Relaxed point defects in InGa15As16 (P3m1)

Each is one defect in a periodic cell, named by the atoms that it adds and removes. Nearby atoms may have rearranged, and its site needn't be the most stable one. Unless it was free, the lattice is the bulk crystal's, which may come from another functional.

One As vacancy (As47Ga45In3, charge -3), relaxed in r2SCAN:
95
Lattice="0 0 13.2404 12.0412 6.952 0 0 13.904 0" pbc="T T T"
Ga 8.059 6.922 0.017
In 3.993 6.988 0.023
Ga 6.025 10.426 0.01
Ga 10.08 10.423 0.011
In 7.993 13.911 0.022
Ga 10.03 17.403 0.008
Ga 1.973 10.518 0.053
Ga 3.939 13.887 0.05
In 11.876 7.094 0.643
As 2.063 3.487 2.439
As 0.017 6.92 2.465
As 8.214 6.887 2.489
As 10.205 10.271 2.481
As 6.033 10.419 2.488
As 1.926 10.63 2.525
As 3.856 13.863 2.523
As 6.073 17.387 2.465
As 10.041 17.353 2.472
As 4.04 7.017 2.628
As 8.022 13.839 2.625
Ga 0.332 1.758 3.052
Ga 10.611 19.738 3.124
Ga 8.093 9.225 3.247
Ga 4.056 16.204 3.234
Ga 2.024 5.774 3.318
Ga 6.134 5.827 3.303
Ga 0.014 9.262 3.254
Ga 3.945 9.387 3.329
Ga 10.086 12.617 3.307
Ga 5.926 12.746 3.318
Ga 8.064 16.203 3.327
Ga 1.371 13.169 3.44
As 0.012 2.234 5.663
As 8.029 9.256 5.744
As 4.02 16.201 5.739
As 10.082 19.704 5.713
As 2.003 5.763 5.794
As 6.046 5.79 5.784
As 0.004 9.263 5.756
As 3.993 9.286 5.812
As 5.99 12.74 5.806
As 10.048 12.707 5.785
As 8.041 16.219 5.802
As 1.986 12.741 5.857
Ga 1.982 3.411 6.561
Ga 4.023 6.945 6.6
Ga 8.086 6.934 6.582
Ga 0.003 6.954 6.587
Ga 6.034 10.415 6.607
Ga 10.077 10.366 6.561
Ga 3.982 13.902 6.647
Ga 8.029 13.884 6.601
Ga 6.012 17.368 6.588
Ga 10.059 17.418 6.589
Ga 1.985 10.441 6.653
Ga 12.035 20.847 6.702
As 2.009 3.46 9.044
As 10.025 10.417 9.045
As 6.004 3.477 9.062
As 4.007 6.966 9.093
As 8.034 6.959 9.064
As 12.007 6.974 9.144
As 6.024 10.422 9.082
As 1.978 10.457 9.125
As 3.978 13.908 9.121
As 8.015 13.901 9.092
As 12.033 13.915 9.06
As 10.045 17.387 9.069
Ga 4.004 2.318 9.941
Ga 1.983 5.776 9.877
Ga 6.03 5.795 9.896
Ga 3.989 9.303 9.92
Ga 8.028 9.263 9.941
Ga 12.028 9.304 9.928
Ga 5.981 12.739 9.914
Ga 10.035 12.726 9.89
Ga 8.022 16.242 9.887
Ga 10.006 5.787 9.957
Ga 1.949 12.777 10.023
Ga 12.028 16.219 9.952
As 1.921 5.75 12.335
As 8.027 16.327 12.343
As 0 2.357 12.353
As 6.089 5.77 12.358
As 8.038 9.265 12.415
As 3.975 9.418 12.378
As 5.885 12.701 12.372
As 10.089 12.701 12.353
As 4.011 16.215 12.408
As 12.038 16.227 12.418
As 10.025 19.688 12.394
As 1.891 12.821 12.498
Ga 1.99 3.475 13.213
Ga 6.021 3.488 13.229
Ga 12.034 13.9 13.226

One As vacancy (As47Ga45In3, charge +1), relaxed in r2SCAN:
95
Lattice="0 0 13.2404 12.0412 6.952 0 0 13.904 0" pbc="T T T"
In 0.045 13.921 0.837
As 2.041 3.487 2.429
As 6.031 3.482 2.448
As 7.988 6.994 2.426
As 1.985 10.404 2.427
As 10 10.42 2.427
As 4.037 13.929 2.427
As 10.047 17.325 2.427
As 0.001 6.942 2.451
As 6.013 10.434 2.45
As 4.004 6.972 2.594
As 8.033 13.883 2.593
Ga 4.027 2.326 3.306
Ga 0.004 2.441 3.269
Ga 9.8 5.658 3.341
Ga 1.984 5.801 3.344
Ga 6.018 5.778 3.345
Ga 0.001 9.247 3.327
Ga 4.016 9.306 3.35
Ga 8.008 9.283 3.329
Ga 2.101 12.697 3.254
Ga 6.011 12.721 3.345
Ga 10.064 12.729 3.349
Ga 8.01 16.224 3.345
As 0.003 2.298 5.733
As 1.99 12.758 5.724
As 4.025 2.323 5.771
As 1.999 5.782 5.801
As 6.035 5.791 5.805
As 0.001 9.26 5.786
As 4.008 9.286 5.804
As 8.022 9.273 5.789
As 6.007 12.741 5.801
As 10.046 12.731 5.805
As 8.033 16.232 5.805
As 10.047 19.702 5.773
Ga 2.016 3.458 6.606
Ga 0.006 6.948 6.629
Ga 4.016 6.953 6.617
Ga 8.039 6.963 6.632
Ga 1.995 10.443 6.613
Ga 6.023 10.43 6.63
Ga 10.042 10.409 6.619
Ga 0.018 13.91 6.614
Ga 4.004 13.916 6.603
Ga 8.031 13.902 6.618
Ga 6.026 17.38 6.628
Ga 10.052 17.378 6.63
As 0.002 0 9.087
As 1.991 3.454 9.083
As 6.01 3.47 9.078
As 8.059 6.946 9.106
As 0.002 6.964 9.078
As 4.015 6.954 9.089
As 6.032 10.424 9.079
As 10.054 10.401 9.094
As 1.993 10.458 9.09
As 3.986 13.902 9.08
As 8.029 13.903 9.089
As 10.045 17.41 9.105
Ga 4.003 2.313 9.914
Ga 1.989 5.779 9.884
Ga 6.032 5.784 9.887
Ga 4.003 9.288 9.883
Ga 8.026 9.266 9.921
Ga 5.996 12.74 9.883
Ga 10.045 12.73 9.884
Ga 8.024 16.237 9.887
Ga 12.036 16.224 9.92
Ga 0.001 2.284 9.98
Ga 10.066 5.812 9.999
Ga 1.978 12.763 9.978
As 1.923 5.735 12.336
As 6.117 5.749 12.338
As 4.004 9.375 12.335
As 5.929 12.702 12.335
As 10.123 12.683 12.335
As 8.037 16.327 12.339
As 4.009 2.315 12.386
As 0 9.272 12.392
As 8.03 9.269 12.392
As 0.003 2.238 12.476
As 10.12 5.843 12.505
As 1.942 12.786 12.473
Ga 1.982 3.46 13.188
Ga 0.004 6.949 13.201
Ga 8.064 6.936 13.185
In 4.017 6.954 13.227
Ga 6.021 10.431 13.2
Ga 10.069 10.408 13.187
Ga 2.009 10.465 13.187
Ga 3.99 13.888 13.187
In 8.033 13.904 13.226
Ga 6.025 17.381 13.2
Ga 10.04 17.418 13.186

One As vacancy (As47Ga45In3, charge -1), loosely relaxed in r2SCAN:
95
Lattice="0 0 13.2404 12.0412 6.952 0 0 13.904 0" pbc="T T T"
In 3.997 6.955 0.002
Ga 10.07 10.381 0.003
Ga 1.984 10.479 0.001
In 8.021 13.886 0.002
In 11.955 20.799 1.128
As 6.07 3.504 2.449
As 7.986 6.944 2.438
As 4.101 13.954 2.448
As 10.001 17.333 2.436
As 2.092 3.54 2.451
As 0.011 6.957 2.457
As 10.13 10.324 2.477
As 6.031 10.435 2.456
As 1.965 10.558 2.476
As 3.994 7.011 2.611
As 8.057 13.849 2.611
Ga 10.142 19.743 3.007
Ga 0.221 2.137 3.207
Ga 1.978 13.001 3.225
Ga 4.071 2.36 3.278
Ga 1.994 5.82 3.345
Ga 6.021 5.814 3.332
Ga 8.053 9.244 3.273
Ga 3.992 9.366 3.34
Ga 6.026 12.719 3.345
Ga 10.107 12.669 3.339
Ga 8.038 16.201 3.331
Ga 12.029 16.251 3.273
As 10.078 19.72 5.615
As 0.024 2.279 5.718
As 1.983 12.786 5.725
As 4.017 2.321 5.763
As 2 5.779 5.812
As 6.034 5.799 5.797
As 4.001 9.296 5.807
As 8.028 9.267 5.755
As 6.002 12.745 5.811
As 10.051 12.721 5.807
As 8.038 16.228 5.795
As 12.039 16.222 5.755
Ga 1.998 3.443 6.619
Ga 8.088 6.939 6.567
Ga 12.024 6.947 6.62
Ga 0.004 6.962 6.619
Ga 4.015 6.958 6.619
Ga 6.033 10.423 6.621
Ga 10.063 10.385 6.597
Ga 1.983 10.469 6.598
Ga 3.984 13.915 6.62
Ga 8.033 13.899 6.619
Ga 6.021 17.378 6.598
Ga 10.054 17.435 6.567
As 1.973 3.434 9.108
As 6.003 3.466 9.056
As 8.045 6.941 9.058
As 11.998 6.931 9.089
As 3.998 6.956 9.095
As 6.026 10.413 9.077
As 10.061 10.38 9.095
As 1.977 10.476 9.096
As 3.958 13.898 9.108
As 8.022 13.889 9.096
As 12.03 13.917 9.076
As 10.033 17.4 9.057
Ga 4.004 2.316 9.932
Ga 1.972 5.77 9.885
Ga 6.026 5.784 9.874
Ga 3.984 9.298 9.891
Ga 8.026 9.252 9.927
Ga 5.979 12.731 9.885
Ga 10.042 12.708 9.892
Ga 8.02 16.233 9.875
Ga 12.023 16.23 9.927
Ga 10.007 5.778 9.996
Ga 12.028 9.193 10.035
Ga 1.927 12.779 10.032
As 1.907 5.724 12.337
As 6.093 5.751 12.328
As 3.978 9.386 12.35
As 5.908 12.695 12.337
As 8.024 16.304 12.328
As 4.006 2.316 12.399
As 8.025 9.255 12.398
As 10.117 12.656 12.351
As 12.026 16.226 12.398
As 10.097 5.828 12.461
As 12.04 9.127 12.561
As 1.88 12.815 12.563
Ga 1.975 3.453 13.222
Ga 6.023 3.477 13.204
Ga 8.049 6.912 13.203
Ga 6.017 10.423 13.209
Ga 3.976 13.89 13.218
Ga 12.036 13.902 13.211
Ga 10.01 17.415 13.201

One As vacancy (As47Ga45In3, charge -2, atomic moments summing to 0.6 μB), relaxed in r2SCAN:
95
Lattice="0 0 13.2404 12.0412 6.952 0 0 13.904 0" pbc="T T T"
In 0.014 13.909 1.502
As 2.053 3.543 2.444
As 2.014 10.41 2.45
As 10.036 10.437 2.447
As 4.081 13.911 2.448
As 7.988 6.933 2.454
As 6.019 10.427 2.454
As 12.039 13.898 2.455
As 9.992 17.333 2.453
As 6.032 17.385 2.454
As 4.015 6.965 2.607
As 8.029 13.889 2.607
Ga 0.061 2.259 3.115
Ga 1.99 12.798 3.146
Ga 10.132 19.731 3.084
Ga 4.017 2.323 3.268
Ga 1.993 5.812 3.332
Ga 6.025 5.784 3.332
Ga 8.033 9.246 3.265
Ga 4.019 9.294 3.333
Ga 6.021 12.721 3.335
Ga 10.055 12.73 3.33
Ga 8.015 16.219 3.333
Ga 12.018 16.228 3.267
As 0.005 2.282 5.663
As 1.979 12.762 5.681
As 10.06 19.708 5.655
As 4.008 2.313 5.753
As 1.998 5.783 5.802
As 6.035 5.79 5.803
As 4.004 9.284 5.802
As 8.03 9.26 5.753
As 6.005 12.74 5.805
As 10.043 12.729 5.799
As 8.033 16.232 5.803
As 12.035 16.225 5.755
Ga 1.98 3.44 6.586
Ga 8.085 6.937 6.589
Ga 12.032 6.948 6.586
Ga 0.002 6.966 6.607
Ga 4.018 6.951 6.62
Ga 6.037 10.417 6.611
Ga 10.068 10.386 6.583
Ga 1.987 10.47 6.593
Ga 3.972 13.897 6.594
Ga 8.03 13.904 6.619
Ga 6.011 17.371 6.606
Ga 10.052 17.432 6.592
As 1.974 3.443 9.078
As 6.001 3.468 9.064
As 8.066 6.94 9.081
As 4.009 6.956 9.095
As 12.027 6.953 9.069
As 6.034 10.418 9.068
As 10.06 10.392 9.079
As 1.984 10.477 9.09
As 3.96 13.895 9.088
As 8.024 13.902 9.094
As 12.037 13.923 9.065
As 10.042 17.421 9.083
Ga 3.995 2.312 9.927
Ga 1.979 5.77 9.881
Ga 6.04 5.787 9.884
Ga 3.992 9.3 9.884
Ga 8.031 9.257 9.929
Ga 5.981 12.738 9.883
Ga 10.045 12.719 9.881
Ga 8.027 16.247 9.884
Ga 12.028 16.233 9.931
Ga 10.058 5.811 10.049
Ga 12.033 9.222 10.038
Ga 1.942 12.778 10.05
As 1.919 5.724 12.335
As 6.125 5.754 12.337
As 3.988 9.386 12.337
As 5.912 12.706 12.337
As 10.122 12.667 12.335
As 8.043 16.33 12.337
As 4.001 2.312 12.396
As 8.034 9.258 12.398
As 12.032 16.232 12.399
As 0.001 2.107 12.544
As 10.216 5.897 12.543
As 1.819 12.854 12.57
Ga 1.945 3.437 13.206
Ga 6.019 3.474 13.205
Ga 8.1 6.911 13.215
Ga 0 6.954 13.204
In 4.016 6.955 13.237
Ga 6.024 10.426 13.204
Ga 10.1 10.38 13.207
Ga 1.996 10.504 13.211
Ga 3.949 13.872 13.21
In 8.031 13.902 13.237
Ga 10.034 17.46 13.215

One As vacancy (As47Ga45In3, charge -4, atomic moments summing to 0.6 μB), relaxed in r2SCAN:
95
Lattice="0 0 13.2404 12.0412 6.952 0 0 13.904 0" pbc="T T T"
Ga 1.973 3.463 0.011
Ga 6.02 3.483 -0.001
Ga 8.071 6.922 0.024
In 4 6.97 0.025
Ga 6.026 10.426 0.01
Ga 10.083 10.417 0.019
Ga 1.996 10.497 0.04
Ga 3.951 13.882 0.043
In 8.007 13.911 0.025
Ga 12.035 13.906 -0.001
Ga 10.035 17.425 0.016
In 11.969 7.024 0.679
As 1.986 3.439 2.478
As 0.002 6.925 2.477
As 8.186 6.894 2.495
As 10.161 10.315 2.486
As 6.019 10.423 2.487
As 1.963 10.578 2.507
As 3.872 13.863 2.513
As 6.053 17.386 2.474
As 10.054 17.437 2.484
As 4.026 6.976 2.627
As 8.023 13.872 2.627
Ga 0.17 1.698 3.123
Ga 10.64 19.89 3.139
Ga 8.071 9.237 3.235
Ga 0.007 9.275 3.237
Ga 4.023 16.203 3.235
Ga 2.006 5.742 3.307
Ga 6.115 5.824 3.298
Ga 3.949 9.342 3.312
Ga 10.058 12.643 3.3
Ga 5.93 12.76 3.306
Ga 1.362 13.142 3.296
Ga 8.082 16.241 3.308
As 0.002 2.261 5.717
As 0.006 9.27 5.748
As 8.034 9.259 5.742
As 4.012 16.206 5.745
As 10.077 19.711 5.728
As 2.003 5.767 5.792
As 6.047 5.792 5.785
As 3.994 9.285 5.802
As 5.995 12.745 5.799
As 10.043 12.715 5.786
As 1.98 12.751 5.795
As 8.043 16.23 5.793
Ga 1.979 3.423 6.585
Ga 4.023 6.947 6.596
Ga 8.089 6.938 6.59
Ga 0.004 6.961 6.583
Ga 6.037 10.417 6.592
Ga 10.071 10.379 6.586
Ga 1.989 10.462 6.634
Ga 3.971 13.894 6.629
Ga 8.031 13.895 6.597
Ga 6.01 17.368 6.586
Ga 10.061 17.426 6.59
Ga 0.001 13.898 6.7
As 2.012 3.461 9.064
As 6.008 3.473 9.064
As 4.011 6.956 9.09
As 8.036 6.964 9.07
As 12.026 6.963 9.146
As 1.985 10.441 9.106
As 6.027 10.423 9.07
As 10.026 10.416 9.064
As 3.99 13.914 9.103
As 8.019 13.903 9.091
As 12.035 13.914 9.061
As 10.049 17.383 9.069
Ga 1.983 5.776 9.891
Ga 6.036 5.791 9.898
Ga 3.997 9.294 9.907
Ga 8.024 9.267 9.949
Ga 5.984 12.739 9.909
Ga 10.037 12.727 9.895
Ga 8.028 16.243 9.893
Ga 4.007 2.318 9.95
Ga 10.011 5.784 9.96
Ga 12.033 9.292 9.953
Ga 1.982 12.756 10.001
Ga 12.031 16.219 9.953
As 1.916 5.739 12.349
As -0.001 2.32 12.382
As 4.004 2.313 12.417
As 6.102 5.762 12.359
As 10.047 5.801 12.393
As 8.038 9.266 12.418
As 3.991 9.394 12.364
As 5.902 12.702 12.366
As 10.102 12.696 12.354
As 12.04 16.23 12.419
As 8.033 16.33 12.351
As 1.934 12.788 12.451

One Ga vacancy (As48Ga44In3, charge -3), relaxed in r2SCAN:
95
Lattice="0 0 13.2404 12.0412 6.952 0 0 13.904 0" pbc="T T T"
Ga 2.003 3.478 0.025
In 3.999 6.947 0.03
Ga 8.026 6.956 0.011
In 12.039 6.964 0.03
Ga 2.011 10.429 0.008
Ga 6.025 10.436 0.033
Ga 4.028 13.889 0.011
Ga 6.045 17.379 0.008
Ga 10.03 17.379 0.031
Ga 0.002 6.942 0.11
Ga 10.053 10.424 0.111
In 8.04 13.897 0.188
As 1.974 3.494 2.496
As 6.019 3.476 2.48
As 8.021 6.952 2.487
As 2.008 10.423 2.483
As 6.055 10.457 2.505
As 10.043 10.655 2.536
As 11.835 13.79 2.539
As 4.015 13.898 2.484
As 10.023 17.348 2.503
As 4.002 6.953 2.629
As 12.037 6.954 2.629
As 8.266 13.78 2.748
Ga 0.006 9.152 3.246
Ga 8.138 9.313 3.244
Ga 3.985 2.326 3.272
Ga 6.024 5.782 3.328
Ga 1.884 5.857 3.285
Ga 4.038 9.302 3.319
Ga 11.922 9.326 3.281
Ga 2.017 12.731 3.328
Ga 6.103 12.827 3.289
Ga 7.989 16.113 3.288
Ga 10.01 19.663 3.317
As 10.028 12.746 5.578
As 8.056 9.294 5.747
As 12.034 16.185 5.749
As 4.014 2.319 5.759
As 1.96 5.805 5.782
As 6.025 5.79 5.801
As 10.026 5.788 5.794
As 4.014 9.282 5.795
As 12.008 9.299 5.779
As 2.012 12.743 5.8
As 6.043 12.76 5.787
As 8.024 16.2 5.787
Ga -0.001 0.03 6.598
Ga 1.998 3.483 6.579
Ga 3.989 6.942 6.594
Ga 8.032 6.991 6.595
Ga 1.977 10.41 6.596
Ga 6.047 10.439 6.586
Ga 10.032 10.553 6.612
Ga 11.928 13.848 6.612
Ga 4.041 13.902 6.602
Ga 8.134 13.851 6.621
Ga 6.038 17.364 6.607
Ga 10.042 17.356 6.587
As 2.013 3.475 9.061
As 4.009 6.953 9.086
As 8.026 6.97 9.07
As 12.038 6.955 9.09
As 1.994 10.417 9.072
As 6.04 10.431 9.07
As 10.022 10.431 9.088
As 4.019 13.918 9.078
As 8.036 13.902 9.111
As 12.031 13.915 9.089
As 6.012 17.367 9.081
As 10.044 17.366 9.07
Ga 3.998 2.32 9.948
Ga 1.977 5.789 9.907
Ga 6.026 5.783 9.896
Ga 4.019 9.288 9.896
Ga 12.03 9.293 9.906
Ga 2.014 12.735 9.896
Ga 6.017 12.744 9.921
Ga 8.026 16.221 9.922
Ga 10.011 19.68 9.896
Ga 8.029 9.275 9.96
Ga 10.041 12.736 9.964
Ga 12.034 16.21 9.96
As 1.905 5.742 12.361
As 6.099 5.748 12.355
As 8.036 9.28 12.429
As 4.021 9.367 12.358
As 12.039 9.375 12.357
As 2.088 12.7 12.355
As 5.968 12.706 12.377
As 10.111 12.696 12.398
As 4.017 16.22 12.423
As 12.036 16.211 12.429
As 8.037 16.284 12.377
As 9.946 19.645 12.357

One Ga vacancy (As48Ga44In3, charge -2, atomic moments summing to 0.6 μB), relaxed in r2SCAN:
95
Lattice="0 0 13.2404 12.0412 6.952 0 0 13.904 0" pbc="T T T"
Ga 1.996 3.483 0.019
In 3.999 6.944 0.025
Ga 8.026 6.953 0.007
In 12.037 6.964 0.026
Ga 2.007 10.429 0.007
Ga 6.015 10.43 0.025
Ga 4.024 13.892 0.01
Ga 6.039 17.374 0.012
Ga 10.033 17.378 0.025
Ga 0.014 6.95 0.109
Ga 10.036 10.426 0.084
In 8.046 13.881 0.141
As 1.989 3.505 2.49
As 8.03 6.947 2.481
As 2.009 10.431 2.481
As 6.036 10.437 2.498
As 10.019 10.63 2.514
As 11.827 13.788 2.535
As 4.029 13.905 2.483
As 6.045 17.351 2.486
As 10.05 17.359 2.498
As 4.005 6.938 2.623
As 12.038 6.984 2.625
As 8.222 13.771 2.714
Ga 4.001 2.326 3.29
Ga 6.038 5.774 3.335
Ga 1.889 5.862 3.295
Ga 0.024 9.153 3.251
Ga 4.027 9.287 3.327
Ga 8.111 9.305 3.256
Ga 11.959 9.358 3.316
Ga 2.026 12.741 3.334
Ga 6.084 12.781 3.323
Ga 8.054 16.135 3.33
Ga 10.023 19.678 3.329
As 10.017 12.756 5.554
As 8.048 9.29 5.749
As 12.037 16.188 5.748
As 4.01 2.319 5.768
As 1.957 5.81 5.784
As 6.022 5.788 5.802
As 10.023 5.788 5.8
As 4.008 9.28 5.797
As 12.007 9.306 5.795
As 2.008 12.746 5.802
As 6.038 12.757 5.806
As 8.028 16.2 5.806
Ga 1.997 3.491 6.585
Ga 3.985 6.944 6.599
Ga 8.027 6.986 6.6
Ga 12.035 6.979 6.607
Ga 1.976 10.413 6.601
Ga 6.038 10.432 6.59
Ga 10.016 10.556 6.603
Ga 8.129 13.845 6.634
Ga 4.03 13.903 6.611
Ga 11.918 13.852 6.605
Ga 6.03 17.367 6.615
Ga 10.048 17.357 6.593
As 2.017 3.478 9.062
As 4.013 6.953 9.087
As 8.027 6.968 9.072
As 12.039 6.959 9.094
As 1.995 10.42 9.072
As 6.036 10.426 9.068
As 10.02 10.433 9.078
As 4.019 13.919 9.083
As 8.035 13.901 9.115
As 12.033 13.917 9.08
As 6.014 17.367 9.085
As 10.048 17.369 9.072
Ga 4.002 2.321 9.95
Ga 1.981 5.792 9.9
Ga 6.029 5.782 9.896
Ga 4.017 9.288 9.896
Ga 8.028 9.276 9.95
Ga 12.032 9.299 9.898
Ga 2.017 12.737 9.896
Ga 6.016 12.738 9.913
Ga 10.048 12.738 9.949
Ga 8.032 16.223 9.919
Ga 10.013 19.684 9.896
Ga 12.038 16.212 9.955
As 4.011 2.318 12.425
As 1.906 5.744 12.353
As 6.1 5.742 12.356
As 8.027 9.276 12.419
As 4.015 9.364 12.356
As 12.034 9.375 12.354
As 2.089 12.701 12.356
As 5.957 12.7 12.372
As 10.13 12.698 12.381
As 12.037 16.212 12.424
As 8.036 16.287 12.378
As 9.946 19.644 12.357

One In vacancy (As48Ga45In2, charge -3), relaxed in r2SCAN:
95
Lattice="0 0 13.2404 12.0412 6.952 0 0 13.904 0" pbc="T T T"
In 4.02 6.948 -0.001
As 0.005 0.003 2.267
As 2.006 10.465 2.449
As 1.974 3.455 2.452
As 6.022 3.477 2.464
As 0.001 6.949 2.466
As 8.063 6.937 2.45
As 6.018 10.431 2.466
As 10.065 10.41 2.45
As 3.98 13.886 2.452
As 10.039 17.42 2.451
As 4.015 6.953 2.613
As 8.028 13.905 2.613
Ga 3.987 2.304 3.268
Ga 1.985 5.752 3.324
Ga 6.06 5.795 3.323
Ga 10.135 5.855 3.302
Ga 12.032 9.148 3.306
Ga 3.984 9.304 3.325
Ga 8.041 9.259 3.266
Ga 5.972 12.75 3.324
Ga 10.047 12.706 3.325
Ga 1.897 12.801 3.306
Ga 12.037 16.242 3.267
Ga 8.048 16.257 3.323
As 4.006 2.313 5.763
As 1.997 5.78 5.804
As 6.037 5.791 5.803
As 10.044 5.799 5.787
As -0.001 9.275 5.761
As 4.007 9.284 5.804
As 8.032 9.265 5.761
As 12.039 9.259 5.791
As 1.997 12.749 5.79
As 6.004 12.743 5.804
As 10.044 12.732 5.804
As 8.034 16.236 5.803
Ga 1.999 3.454 6.642
Ga 0.004 6.967 6.63
Ga 4.018 6.952 6.628
Ga 8.055 6.955 6.641
Ga 1.996 10.446 6.641
Ga 6.036 10.422 6.63
Ga 10.045 10.407 6.641
Ga 3.993 13.906 6.643
Ga 8.031 13.905 6.627
Ga 6.011 17.372 6.63
Ga 10.052 17.4 6.641
Ga 0.004 13.904 6.669
As 0.002 0.001 9.12
As 1.992 3.449 9.106
As 6.005 3.467 9.093
As -0.001 6.966 9.094
As 4.014 6.951 9.109
As 8.054 6.958 9.105
As 1.989 10.448 9.104
As 6.031 10.422 9.093
As 10.041 10.403 9.104
As 3.982 13.906 9.107
As 8.026 13.905 9.109
As 10.052 17.402 9.106
Ga 1.987 5.767 9.913
Ga 6.043 5.79 9.911
Ga 3.994 9.291 9.91
Ga 5.986 12.745 9.912
Ga 10.042 12.721 9.91
Ga 8.035 16.245 9.912
Ga 3.997 2.31 9.971
Ga 8.025 9.266 9.972
Ga 12.036 16.226 9.971
Ga 10.038 5.799 10.058
Ga 12.029 9.256 10.061
Ga 1.989 12.745 10.062
As 3.982 2.298 12.439
As 1.92 5.708 12.367
As 6.141 5.756 12.365
As 0.002 9.298 12.44
As 8.052 9.256 12.44
As 3.99 9.382 12.364
As 5.905 12.712 12.367
As 10.124 12.666 12.364
As 8.057 16.342 12.367
As 10.31 5.953 12.479
As 12.033 8.956 12.484
As 1.733 12.895 12.486
Ga 1.866 3.383 13.183
Ga 8.182 6.879 13.181
Ga 0.004 6.962 13.208
Ga 10.177 10.344 13.181
Ga 6.031 10.425 13.208
Ga 2.009 10.59 13.18
Ga 3.866 13.824 13.182
In 8.031 13.906 13.239
Ga 6.012 17.373 13.206
Ga 10.052 17.548 13.182

One In vacancy (As48Ga45In2, charge -2, atomic moments summing to 0.6 μB), relaxed in r2SCAN:
95
Lattice="0 0 13.2404 12.0412 6.952 0 0 13.904 0" pbc="T T T"
In 4.006 6.963 0.003
In 8.028 13.889 0.002
As 0.007 13.907 2.25
As 8.064 6.932 2.45
As 10.034 17.42 2.449
As 1.978 3.458 2.461
As 6.025 3.479 2.473
As 0.001 6.95 2.479
As 6.019 10.43 2.482
As 10.067 10.399 2.464
As 1.997 10.47 2.467
As 3.982 13.891 2.466
As 4.016 6.955 2.613
As 8.03 13.904 2.612
Ga 0.003 2.19 3.309
Ga 3.993 2.31 3.274
Ga 1.989 5.759 3.329
Ga 6.061 5.797 3.327
Ga 10.14 5.854 3.296
Ga 8.042 9.248 3.275
Ga 3.986 9.302 3.329
Ga 5.981 12.75 3.33
Ga 10.049 12.706 3.328
Ga 1.897 12.812 3.312
Ga 12.027 16.245 3.275
Ga 8.049 16.256 3.328
As 0 2.306 5.788
As 4.01 2.316 5.763
As 1.997 5.78 5.806
As 6.034 5.793 5.804
As 10.041 5.797 5.778
As 4.001 9.285 5.806
As 8.03 9.264 5.766
As 6.003 12.743 5.806
As 10.042 12.727 5.805
As 1.996 12.751 5.791
As 8.033 16.233 5.804
As 12.037 16.225 5.765
Ga 2.003 3.454 6.634
Ga 6.014 3.471 6.626
Ga 0.001 6.962 6.626
Ga 4.016 6.953 6.629
Ga 8.053 6.953 6.635
Ga 1.99 10.448 6.638
Ga 6.032 10.421 6.626
Ga 10.046 10.402 6.638
Ga 3.993 13.91 6.634
Ga 8.03 13.902 6.628
Ga 10.049 17.399 6.634
Ga 12.039 6.951 6.651
As 2.004 3.454 9.099
As 6.014 3.472 9.089
As 12.022 6.946 9.101
As 0 6.967 9.091
As 4.013 6.956 9.113
As 8.054 6.956 9.099
As 1.987 10.45 9.106
As 6.036 10.42 9.091
As 10.045 10.4 9.106
As 3.993 13.914 9.1
As 8.028 13.901 9.113
As 10.05 17.398 9.098
Ga 1.986 5.772 9.909
Ga 6.045 5.793 9.909
Ga 3.998 9.298 9.911
Ga 5.989 12.738 9.909
Ga 10.049 12.718 9.911
Ga 8.037 16.243 9.909
Ga 0.006 2.295 10.017
Ga 4.011 2.319 9.96
Ga 8.029 9.26 9.964
Ga 1.982 12.767 10.005
Ga 12.031 16.227 9.963
Ga 10.025 19.69 10.054
As 4.01 2.322 12.429
As 1.91 5.712 12.365
As 6.138 5.768 12.366
As 8.03 9.24 12.434
As 3.959 9.419 12.368
As 10.131 12.62 12.368
As 5.893 12.702 12.366
As 1.788 12.912 12.444
As 12.01 16.235 12.433
As 8.056 16.331 12.365
As 0.043 2.026 12.451
As 10.323 19.854 12.471
Ga 1.913 3.396 13.203
Ga 6.026 3.481 13.225
Ga 8.18 6.869 13.189
Ga 10.137 10.294 13.214
Ga 6.013 10.424 13.239
Ga 1.936 10.57 13.219
Ga 3.896 13.878 13.211
Ga 12.032 13.897 13.234
Ga 10.031 17.546 13.187
